Relaxed structures from a DFT study of Co on Rh's site at the 1/2⟨110⟩ edge dislocation in Rh (Fm-3m)

They can include metastable forms and reference structures, such as a clean host or a free molecule. Learned potentials proposed many of the starting structures, and made any amorphous part.

The defect in the dipole's cell (CoRh743, net moment 1.8 μB), relaxed in PBEsol with the first 506 atoms held:
744
Lattice="41.6992 0 0 0.0692 26.1953 2.3156 0 0 9.2623" pbc="T T T"
Rh 36.153 1.019 0.745
Rh 14 1.176 0.719
Rh 38.925 1.153 0.724
Rh 0.006 1.285 0.7
Rh 11.214 1.309 0.691
Rh 2.791 1.379 0.671
Rh 5.601 1.407 0.656
Rh 8.422 1.389 0.664
Rh 22.491 7.32 0.716
Rh 25.157 7.276 0.715
Rh 27.825 7.275 0.715
Rh 30.493 7.317 0.715
Rh 19.832 7.403 0.717
Rh 33.156 7.396 0.716
Rh 17.188 7.516 0.725
Rh 35.806 7.503 0.72
Rh 38.43 7.634 0.739
Rh 27.861 0.737 0.801
Rh 30.628 0.792 0.788
Rh 33.389 0.894 0.767
Rh 14.578 7.658 0.751
Rh 12.017 7.824 0.811
Rh 41.007 7.792 0.788
Rh 1.848 7.905 0.868
Rh 4.384 7.889 0.949
Rh 9.481 7.899 0.9
Rh 6.939 7.875 0.963
Rh 7.033 3.547 1.344
Rh 12.718 3.399 1.441
Rh 1.308 3.503 1.411
Rh 9.903 3.521 1.391
Rh 4.162 3.551 1.354
Rh 23.738 2.932 1.529
Rh 26.478 2.904 1.532
Rh 29.216 2.93 1.529
Rh 20.998 3.008 1.517
Rh 31.953 3.004 1.519
Rh 18.252 3.119 1.499
Rh 34.696 3.109 1.502
Rh 37.447 3.234 1.481
Rh 15.493 3.253 1.474
Rh 40.213 3.371 1.452
Rh 29.138 9.481 1.477
Rh 31.776 9.541 1.483
Rh 34.407 9.638 1.492
Rh 37.022 9.764 1.509
Rh 13.395 9.936 1.548
Rh 39.62 9.91 1.537
Rh 34.248 16.243 1.51
Rh 36.844 16.389 1.54
Rh 0.509 10.043 1.577
Rh 3.093 10.103 1.615
Rh 5.663 10.103 1.632
Rh 8.229 10.099 1.623
Rh 10.809 10.058 1.59
Rh 39.457 16.518 1.558
Rh 0.388 16.619 1.567
Rh 3.026 16.684 1.574
Rh 5.665 16.708 1.577
Rh 8.304 16.691 1.575
Rh 5.607 5.671 1.94
Rh 2.731 5.662 2.002
Rh 8.459 5.662 1.965
Rh 11.401 5.601 2.108
Rh 16.992 5.339 2.244
Rh 35.967 5.327 2.25
Rh 14.24 5.472 2.208
Rh 38.702 5.452 2.223
Rh 41.498 5.583 2.156
Rh 30.432 11.698 2.241
Rh 7.062 25.436 2.25
Rh 22.426 5.138 2.272
Rh 25.132 5.09 2.277
Rh 27.836 5.09 2.277
Rh 30.541 5.136 2.273
Rh 19.714 5.225 2.262
Rh 33.25 5.219 2.264
Rh 33.052 11.78 2.257
Rh 35.662 11.901 2.276
Rh 38.263 12.043 2.299
Rh 12.157 12.201 2.336
Rh 40.862 12.181 2.328
Rh 32.866 18.359 2.256
Rh 35.438 18.519 2.309
Rh 38.056 18.652 2.33
Rh 1.667 18.846 2.336
Rh 40.704 18.763 2.335
Rh 4.334 18.893 2.336
Rh 7.002 18.897 2.336
Rh 9.669 18.858 2.336
Rh 34.92 25 2.33
Rh 37.693 25.135 2.309
Rh 12.598 25.284 2.283
Rh 40.458 25.262 2.287
Rh 1.52 25.368 2.266
Rh 4.286 25.429 2.251
Rh 9.834 25.385 2.261
Rh 1.765 12.274 2.36
Rh 4.365 12.309 2.383
Rh 6.959 12.308 2.386
Rh 9.555 12.281 2.368
Rh 32.139 24.871 2.355
Rh 15.391 1.105 3.046
Rh 37.538 1.086 3.05
Rh 12.607 1.247 3.021
Rh 40.314 1.221 3.028
Rh 1.398 1.339 3
Rh 4.191 1.401 2.976
Rh 7.014 1.404 2.972
Rh 9.82 1.358 2.991
Rh 23.824 7.293 3.031
Rh 26.491 7.27 3.03
Rh 29.16 7.291 3.031
Rh 21.16 7.357 3.032
Rh 31.826 7.352 3.031
Rh 34.484 7.447 3.033
Rh 18.507 7.456 3.035
Rh 15.878 7.583 3.05
Rh 37.122 7.566 3.042
Rh 31.704 13.924 3.019
Rh 34.305 14.039 3.05
Rh 29.246 0.758 3.112
Rh 32.009 0.839 3.093
Rh 34.77 0.955 3.071
Rh 13.291 7.742 3.093
Rh 39.725 7.71 3.074
Rh 0.58 7.864 3.14
Rh 36.904 14.182 3.078
Rh 39.507 14.319 3.099
Rh 0.423 14.427 3.116
Rh 10.9 14.44 3.12
Rh 3.044 14.491 3.131
Rh 5.663 14.512 3.139
Rh 8.281 14.496 3.134
Rh 36.52 20.767 3.131
Rh 39.245 20.887 3.111
Rh 0.26 20.987 3.099
Rh 11.084 21.003 3.098
Rh 2.967 21.057 3.092
Rh 5.671 21.086 3.089
Rh 8.376 21.067 3.091
Rh 3.115 7.908 3.229
Rh 10.748 7.88 3.169
Rh 33.753 20.635 3.176
Rh 5.66 7.875 3.282
Rh 8.213 7.888 3.255
Rh 2.727 3.541 3.696
Rh 5.598 3.55 3.658
Rh 8.47 3.543 3.677
Rh 11.318 3.47 3.736
Rh 25.108 2.911 3.847
Rh 27.847 2.91 3.847
Rh 22.369 2.965 3.84
Rh 30.584 2.962 3.841
Rh 19.627 3.06 3.824
Rh 33.324 3.054 3.827
Rh 16.875 3.184 3.803
Rh 36.07 3.17 3.808
Rh 14.108 3.325 3.774
Rh 38.828 3.302 3.783
Rh 41.604 3.441 3.75
Rh 27.818 9.467 3.79
Rh 30.457 9.506 3.795
Rh 33.093 9.586 3.803
Rh 35.717 9.698 3.815
Rh 38.323 9.835 3.837
Rh 14.689 9.859 3.846
Rh 32.954 16.171 3.806
Rh 35.545 16.317 3.842
Rh 1.567 23.199 3.843
Rh 9.782 23.215 3.841
Rh 4.304 23.256 3.836
Rh 7.043 23.263 3.835
Rh 12.102 10.006 3.884
Rh 40.914 9.983 3.872
Rh 1.802 10.084 3.913
Rh 4.38 10.106 3.942
Rh 6.945 10.101 3.946
Rh 9.517 10.087 3.924
Rh 38.149 16.457 3.866
Rh 40.77 16.573 3.879
Rh 1.706 16.656 3.886
Rh 4.346 16.701 3.892
Rh 6.985 16.704 3.892
Rh 9.623 16.667 3.887
Rh 32.239 22.713 3.938
Rh 35.018 22.852 3.903
Rh 37.778 22.985 3.877
Rh 40.526 23.104 3.858
Rh 9.921 5.642 4.338
Rh 4.181 5.672 4.271
Rh 7.027 5.668 4.258
Rh 1.252 5.631 4.398
Rh 15.623 5.404 4.545
Rh 12.839 5.542 4.488
Rh 40.089 5.519 4.515
Rh 23.779 5.109 4.591
Rh 26.484 5.084 4.593
Rh 29.188 5.107 4.591
Rh 21.071 5.178 4.583
Rh 31.895 5.173 4.585
Rh 18.355 5.279 4.57
Rh 34.607 5.27 4.573
Rh 37.33 5.388 4.554
Rh 31.743 11.733 4.564
Rh 34.359 11.836 4.581
Rh 36.964 11.971 4.602
Rh 39.562 12.115 4.629
Rh 34.145 18.441 4.602
Rh 36.742 18.589 4.638
Rh 39.378 18.711 4.65
Rh 36.308 25.068 4.635
Rh 39.076 25.2 4.614
Rh 0.14 25.319 4.592
Rh 11.216 25.34 4.587
Rh 2.901 25.405 4.573
Rh 5.673 25.44 4.565
Rh 8.449 25.417 4.569
Rh 0.464 12.235 4.659
Rh 10.856 12.248 4.668
Rh 3.066 12.298 4.689
Rh 5.662 12.311 4.703
Rh 8.256 12.3 4.695
Rh 0.334 18.808 4.651
Rh 3 18.874 4.652
Rh 5.669 18.9 4.652
Rh 8.336 18.883 4.652
Rh 30.748 24.82 4.686
Rh 33.53 24.933 4.658
Rh 0.006 1.285 5.331
Rh 11.214 1.309 5.322
Rh 2.791 1.379 5.302
Rh 5.601 1.407 5.287
Rh 8.422 1.389 5.295
Rh 22.491 7.32 5.347
Rh 25.157 7.276 5.346
Rh 27.825 7.275 5.346
Rh 30.493 7.317 5.347
Rh 19.832 7.403 5.348
Rh 33.156 7.396 5.347
Rh 27.861 0.737 5.432
Rh 30.628 0.792 5.419
Rh 33.389 0.894 5.398
Rh 36.153 1.019 5.376
Rh 14 1.176 5.35
Rh 38.925 1.153 5.355
Rh 17.188 7.516 5.356
Rh 35.806 7.503 5.351
Rh 38.43 7.634 5.37
Rh 14.578 7.658 5.382
Rh 12.017 7.824 5.443
Rh 41.007 7.792 5.419
Rh 33.005 13.975 5.351
Rh 35.604 14.11 5.38
Rh 38.204 14.253 5.405
Rh 40.813 14.378 5.423
Rh 1.733 14.465 5.44
Rh 9.59 14.474 5.443
Rh 37.885 20.829 5.435
Rh 40.603 20.94 5.42
Rh 1.614 21.026 5.41
Rh 9.729 21.04 5.409
Rh 4.32 21.077 5.406
Rh 7.023 21.083 5.405
Rh 1.848 7.905 5.5
Rh 9.481 7.899 5.531
Rh 4.354 14.506 5.452
Rh 6.972 14.509 5.454
Rh 32.336 20.574 5.542
Rh 35.145 20.702 5.464
Rh 4.384 7.889 5.58
Rh 6.939 7.875 5.594
Rh 1.308 3.503 6.042
Rh 7.033 3.547 5.975
Rh 9.903 3.521 6.022
Rh 4.162 3.551 5.985
Rh 20.998 3.008 6.148
Rh 18.252 3.119 6.13
Rh 34.696 3.109 6.133
Rh 37.447 3.234 6.112
Rh 15.493 3.252 6.105
Rh 12.718 3.399 6.072
Rh 40.213 3.371 6.083
Rh 29.138 9.481 6.108
Rh 31.776 9.541 6.114
Rh 34.407 9.638 6.123
Rh 37.022 9.764 6.14
Rh 34.248 16.243 6.141
Rh 5.673 23.266 6.15
Rh 23.738 2.932 6.16
Rh 26.478 2.904 6.163
Rh 29.216 2.93 6.161
Rh 31.953 3.004 6.15
Rh 13.395 9.936 6.179
Rh 39.62 9.91 6.169
Rh 0.509 10.043 6.208
Rh 3.093 10.103 6.246
Rh 10.809 10.058 6.221
Rh 36.844 16.389 6.171
Rh 39.457 16.518 6.189
Rh 0.388 16.619 6.198
Rh 3.026 16.684 6.205
Rh 5.665 16.708 6.208
Rh 8.304 16.691 6.206
Rh 33.633 22.782 6.235
Rh 36.4 22.92 6.205
Rh 39.153 23.047 6.183
Rh 0.198 23.155 6.166
Rh 2.935 23.233 6.154
Rh 8.413 23.245 6.153
Rh 11.152 23.174 6.163
Rh 5.663 10.103 6.263
Rh 8.229 10.099 6.254
Rh 2.731 5.662 6.633
Rh 5.607 5.671 6.571
Rh 8.459 5.662 6.597
Rh 11.401 5.601 6.739
Rh 14.24 5.472 6.839
Rh 41.498 5.583 6.787
Rh 22.426 5.138 6.903
Rh 25.132 5.09 6.908
Rh 27.836 5.09 6.908
Rh 30.541 5.136 6.904
Rh 19.714 5.225 6.893
Rh 33.25 5.219 6.895
Rh 16.992 5.339 6.875
Rh 35.967 5.327 6.881
Rh 38.702 5.452 6.854
Rh 30.432 11.698 6.872
Rh 33.052 11.78 6.888
Rh 35.662 11.901 6.907
Rh 38.263 12.043 6.93
Rh 32.866 18.359 6.887
Rh 35.438 18.519 6.94
Rh 37.693 25.135 6.94
Rh 12.598 25.284 6.914
Rh 40.458 25.262 6.919
Rh 1.52 25.368 6.897
Rh 4.286 25.429 6.883
Rh 7.062 25.436 6.881
Rh 9.834 25.385 6.892
Rh 12.157 12.201 6.967
Rh 40.862 12.181 6.959
Rh 1.765 12.274 6.991
Rh 4.365 12.309 7.014
Rh 6.959 12.308 7.017
Rh 9.555 12.281 6.999
Rh 38.056 18.652 6.961
Rh 1.667 18.846 6.967
Rh 40.704 18.763 6.967
Rh 4.334 18.893 6.967
Rh 7.002 18.897 6.967
Rh 9.669 18.858 6.967
Rh 32.139 24.871 6.986
Rh 34.92 25 6.961
Rh 1.398 1.339 7.631
Rh 4.191 1.401 7.607
Rh 7.014 1.404 7.603
Rh 9.82 1.358 7.622
Rh 31.704 13.924 7.65
Rh 29.246 0.758 7.742
Rh 32.009 0.839 7.724
Rh 34.77 0.955 7.702
Rh 15.391 1.105 7.677
Rh 37.538 1.086 7.681
Rh 12.607 1.247 7.652
Rh 40.314 1.221 7.659
Rh 23.824 7.293 7.662
Rh 26.491 7.27 7.661
Rh 29.16 7.291 7.662
Rh 21.16 7.357 7.663
Rh 31.826 7.352 7.662
Rh 34.484 7.447 7.663
Rh 18.507 7.456 7.666
Rh 15.878 7.583 7.681
Rh 37.122 7.566 7.673
Rh 13.291 7.742 7.723
Rh 39.725 7.71 7.705
Rh 34.305 14.039 7.682
Rh 36.904 14.182 7.709
Rh 39.507 14.319 7.73
Rh 0.423 14.427 7.747
Rh 39.245 20.887 7.742
Rh 0.26 20.987 7.73
Rh 11.084 21.003 7.729
Rh 2.967 21.057 7.723
Rh 5.671 21.086 7.721
Rh 8.376 21.067 7.722
Rh 0.58 7.864 7.771
Rh 10.748 7.88 7.8
Rh 10.9 14.44 7.751
Rh 3.044 14.491 7.762
Rh 5.663 14.512 7.77
Rh 8.281 14.496 7.765
Rh 33.753 20.635 7.808
Rh 36.52 20.767 7.763
Rh 3.115 7.909 7.86
Rh 5.66 7.875 7.913
Rh 8.213 7.888 7.885
Rh 2.727 3.541 8.327
Rh 5.598 3.55 8.288
Rh 8.47 3.543 8.308
Rh 16.874 3.183 8.434
Rh 36.07 3.17 8.439
Rh 14.108 3.325 8.405
Rh 38.828 3.302 8.414
Rh 41.604 3.441 8.381
Rh 11.318 3.469 8.366
Rh 27.818 9.467 8.421
Rh 30.457 9.506 8.426
Rh 33.093 9.586 8.434
Rh 35.717 9.698 8.446
Rh 32.954 16.171 8.437
Rh 25.108 2.911 8.478
Rh 27.847 2.91 8.478
Rh 22.369 2.965 8.471
Rh 30.584 2.962 8.472
Rh 19.627 3.06 8.455
Rh 33.324 3.054 8.457
Rh 38.323 9.835 8.468
Rh 14.689 9.859 8.477
Rh 12.102 10.006 8.515
Rh 40.914 9.983 8.503
Rh 1.802 10.084 8.544
Rh 35.545 16.317 8.473
Rh 38.149 16.457 8.497
Rh 40.77 16.573 8.51
Rh 1.706 16.656 8.517
Rh 4.346 16.701 8.523
Rh 6.985 16.704 8.523
Rh 9.623 16.667 8.518
Rh 35.018 22.852 8.534
Rh 37.778 22.985 8.508
Rh 40.526 23.104 8.489
Rh 1.567 23.199 8.474
Rh 9.782 23.215 8.472
Rh 4.304 23.256 8.467
Rh 7.043 23.263 8.466
Rh 4.38 10.106 8.573
Rh 6.945 10.101 8.577
Rh 9.517 10.087 8.555
Rh 32.239 22.713 8.569
Rh 4.181 5.672 8.902
Rh 7.027 5.668 8.889
Rh 1.251 5.631 9.029
Rh 9.921 5.642 8.969
Rh 12.839 5.542 9.119
Rh 40.089 5.519 9.145
Rh 23.779 5.109 9.221
Rh 26.484 5.084 9.224
Rh 29.188 5.107 9.222
Rh 21.071 5.178 9.214
Rh 31.895 5.173 9.216
Rh 18.355 5.279 9.201
Rh 34.607 5.27 9.204
Rh 15.623 5.404 9.176
Rh 37.33 5.388 9.185
Rh 31.743 11.733 9.195
Rh 34.359 11.836 9.212
Rh 36.964 11.971 9.233
Rh 34.145 18.441 9.233
Rh 39.076 25.2 9.245
Rh 0.14 25.319 9.223
Rh 11.216 25.34 9.218
Rh 2.901 25.405 9.204
Rh 5.673 25.44 9.196
Rh 8.449 25.417 9.2
Rh 39.562 12.115 9.259
Rh 0.464 12.235 9.29
Rh 10.856 12.248 9.299
Rh 3.066 12.298 9.32
Rh 5.662 12.311 9.334
Rh 8.256 12.3 9.326
Rh 36.742 18.589 9.269
Rh 39.378 18.711 9.28
Rh 0.334 18.808 9.282
Rh 3 18.874 9.282
Rh 5.669 18.9 9.283
Rh 8.336 18.883 9.282
Rh 30.748 24.82 9.317
Rh 33.53 24.933 9.288
Rh 36.308 25.068 9.266
Rh 33.005 13.975 9.982
Rh 35.604 14.11 10.011
Rh 38.204 14.253 10.035
Rh 1.614 21.026 10.041
Rh 9.729 21.04 10.04
Rh 4.32 21.078 10.036
Rh 7.023 21.083 10.036
Rh 40.813 14.378 10.054
Rh 1.733 14.465 10.071
Rh 4.354 14.506 10.083
Rh 6.972 14.509 10.085
Rh 9.59 14.474 10.074
Rh 35.145 20.702 10.095
Rh 37.885 20.829 10.066
Rh 40.603 20.94 10.051
Rh 32.336 20.574 10.173
Rh 36.4 22.92 10.836
Rh 39.153 23.047 10.813
Rh 0.198 23.155 10.796
Rh 2.935 23.233 10.785
Rh 8.413 23.245 10.784
Rh 11.152 23.174 10.794
Rh 5.673 23.266 10.781
Rh 33.633 22.782 10.866
Rh 16.783 1.031 0.742
Rh 25.083 0.737 0.801
Rh 22.314 0.792 0.79
Rh 19.551 0.899 0.766
Rh 23.932 16.083 1.425
Rh 29.073 16.068 1.431
Rh 21.224 9.548 1.483
Rh 23.86 9.485 1.476
Rh 26.498 9.464 1.473
Rh 18.597 9.649 1.495
Rh 15.987 9.782 1.515
Rh 21.356 16.138 1.451
Rh 31.659 16.116 1.468
Rh 18.774 16.249 1.508
Rh 16.183 16.407 1.54
Rh 13.571 16.536 1.558
Rh 10.942 16.634 1.568
Rh 22.665 18.292 2.112
Rh 25.217 18.303 2.079
Rh 27.781 18.286 2.092
Rh 22.575 11.705 2.239
Rh 25.193 11.667 2.227
Rh 27.811 11.664 2.228
Rh 30.324 18.262 2.17
Rh 19.958 11.788 2.257
Rh 17.351 11.915 2.278
Rh 14.754 12.065 2.305
Rh 20.151 18.343 2.254
Rh 17.597 18.531 2.311
Rh 14.98 18.67 2.331
Rh 12.332 18.78 2.335
Rh 18.154 25.003 2.327
Rh 15.37 25.152 2.306
Rh 23.722 24.784 2.386
Rh 26.542 24.765 2.396
Rh 29.354 24.785 2.383
Rh 20.935 24.87 2.357
Rh 21.311 13.934 3.014
Rh 23.91 13.879 2.985
Rh 26.504 13.863 2.976
Rh 29.101 13.87 2.989
Rh 18.712 14.048 3.05
Rh 26.473 0.73 3.118
Rh 20.933 0.84 3.095
Rh 23.698 0.758 3.113
Rh 18.167 0.964 3.07
Rh 16.117 14.201 3.079
Rh 13.514 14.339 3.102
Rh 16.532 20.782 3.134
Rh 13.801 20.906 3.111
Rh 19.315 20.636 3.183
Rh 22.213 20.532 3.335
Rh 30.873 20.531 3.304
Rh 25.119 20.506 3.42
Rh 27.958 20.499 3.414
Rh 25.221 16.075 3.731
Rh 27.788 16.067 3.735
Rh 22.541 9.512 3.795
Rh 25.179 9.47 3.789
Rh 19.909 9.594 3.804
Rh 17.289 9.712 3.819
Rh 22.649 16.095 3.753
Rh 30.366 16.081 3.763
Rh 20.067 16.174 3.805
Rh 17.481 16.331 3.843
Rh 14.879 16.475 3.867
Rh 12.257 16.589 3.879
Rh 20.83 22.71 3.943
Rh 18.044 22.859 3.903
Rh 15.277 23.003 3.876
Rh 12.525 23.124 3.856
Rh 23.668 22.628 4.001
Rh 26.542 22.623 4.026
Rh 29.41 22.626 3.993
Rh 23.951 18.287 4.413
Rh 26.506 18.3 4.389
Rh 29.057 18.265 4.441
Rh 23.885 11.681 4.547
Rh 26.503 11.66 4.542
Rh 29.121 11.676 4.55
Rh 21.421 18.294 4.52
Rh 31.594 18.294 4.531
Rh 21.266 11.743 4.561
Rh 18.652 11.847 4.582
Rh 16.052 11.99 4.606
Rh 13.456 12.139 4.636
Rh 18.887 18.448 4.609
Rh 16.293 18.604 4.641
Rh 13.658 18.729 4.649
Rh 16.759 25.081 4.632
Rh 13.983 25.221 4.61
Rh 11.002 18.823 4.651
Rh 22.327 24.817 4.691
Rh 25.128 24.768 4.709
Rh 27.952 24.768 4.708
Rh 19.542 24.937 4.658
Rh 22.611 13.899 5.314
Rh 25.209 13.867 5.294
Rh 27.801 13.863 5.296
Rh 30.402 13.89 5.318
Rh 25.084 0.738 5.433
Rh 22.314 0.793 5.42
Rh 19.551 0.899 5.398
Rh 16.781 1.033 5.374
Rh 20.01 13.982 5.351
Rh 17.415 14.126 5.381
Rh 14.818 14.274 5.407
Rh 12.209 14.395 5.426
Rh 15.163 20.847 5.436
Rh 12.441 20.958 5.419
Rh 17.909 20.714 5.47
Rh 20.732 20.574 5.558
Rh 23.68 20.505 5.712
Rh 26.533 20.501 5.741
Rh 29.398 20.505 5.693
Rh 26.504 16.073 6.047
Rh 21.224 9.548 6.114
Rh 23.86 9.486 6.107
Rh 26.498 9.465 6.105
Rh 18.597 9.649 6.127
Rh 15.988 9.784 6.147
Rh 21.359 16.121 6.095
Rh 23.939 16.075 6.057
Rh 29.075 16.068 6.062
Rh 31.659 16.116 6.1
Rh 18.779 16.255 6.145
Rh 16.186 16.407 6.174
Rh 13.571 16.537 6.19
Rh 10.942 16.634 6.199
Rh 19.433 22.785 6.239
Rh 16.658 22.934 6.205
Rh 13.899 23.067 6.181
Rh 22.24 22.646 6.29
Rh 25.104 22.624 6.337
Rh 27.975 22.62 6.332
Rh 30.833 22.656 6.278
Rh 25.224 18.3 6.709
Rh 27.784 18.287 6.723
Rh 22.69 18.257 6.78
Rh 30.325 18.263 6.802
Rh 22.575 11.706 6.87
Rh 25.192 11.67 6.859
Rh 27.81 11.665 6.86
Rh 19.959 11.787 6.888
Rh 17.352 11.918 6.91
Rh 14.754 12.066 6.936
Rh 20.183 18.366 6.917
Rh 17.607 18.533 6.943
Rh 15.369 25.153 6.937
Rh 14.983 18.67 6.962
Rh 12.334 18.78 6.966
Rh 23.721 24.784 7.018
Rh 26.54 24.764 7.027
Rh 29.354 24.785 7.014
Rh 20.934 24.869 6.99
Rh 18.149 25.009 6.961
Rh 21.31 13.936 7.648
Rh 23.909 13.882 7.619
Rh 26.503 13.867 7.609
Rh 29.1 13.871 7.621
Rh 26.472 0.73 7.749
Rh 20.933 0.841 7.725
Rh 23.697 0.758 7.744
Rh 18.169 0.962 7.701
Rh 18.712 14.048 7.681
Rh 16.117 14.202 7.711
Rh 13.515 14.339 7.733
Rh 13.801 20.905 7.742
Rh 19.305 20.641 7.816
Rh 16.532 20.782 7.765
Rh 30.874 20.531 7.935
Rh 22.204 20.487 7.978
Rh 27.954 20.499 8.046
Rh 25.111 20.504 8.051
Rh 22.541 9.512 8.426
Rh 25.179 9.47 8.421
Rh 19.909 9.594 8.435
Rh 22.637 16.11 8.394
Rh 25.214 16.085 8.364
Rh 27.785 16.07 8.366
Rh 30.364 16.082 8.395
Rh 20.076 16.188 8.44
Rh 17.29 9.713 8.45
Rh 17.487 16.335 8.474
Rh 14.881 16.476 8.498
Rh 12.259 16.59 8.511
Rh 18.044 22.86 8.538
Rh 15.278 23.003 8.508
Rh 12.525 23.124 8.487
Rh 23.661 22.624 8.631
Rh 29.41 22.625 8.624
Rh 20.835 22.699 8.574
Rh 26.539 22.622 8.656
Rh 26.491 18.301 9.023
Co 21.418 18.265 9.149
Rh 23.903 18.303 9.057
Rh 29.049 18.266 9.072
Rh 21.266 11.743 9.194
Rh 23.884 11.682 9.179
Rh 26.502 11.662 9.173
Rh 29.121 11.676 9.18
Rh 18.653 11.847 9.214
Rh 16.051 11.988 9.237
Rh 31.591 18.294 9.162
Rh 18.935 18.452 9.235
Rh 13.983 25.221 9.241
Rh 13.456 12.138 9.267
Rh 16.308 18.605 9.271
Rh 13.666 18.729 9.281
Rh 11.005 18.823 9.282
Rh 22.326 24.817 9.32
Rh 25.126 24.768 9.34
Rh 27.952 24.767 9.338
Rh 19.544 24.933 9.289
Rh 16.758 25.082 9.265
Rh 22.61 13.901 9.945
Rh 25.206 13.871 9.925
Rh 27.8 13.864 9.927
Rh 30.401 13.891 9.949
Rh 20.011 13.985 9.979
Rh 17.415 14.125 10.011
Rh 14.818 14.273 10.038
Rh 12.443 20.958 10.05
Rh 12.208 14.395 10.058
Rh 17.914 20.709 10.101
Rh 15.166 20.846 10.067
Rh 20.746 20.52 10.172
Rh 23.688 20.519 10.345
Rh 29.4 20.505 10.323
Rh 26.535 20.501 10.373
Rh 26.501 16.075 10.676
Rh 16.659 22.933 10.836
Rh 13.9 23.066 10.812
Rh 22.233 22.648 10.914
Rh 30.833 22.656 10.909
Rh 19.443 22.772 10.866
Rh 25.11 22.627 10.968
Rh 27.975 22.621 10.963
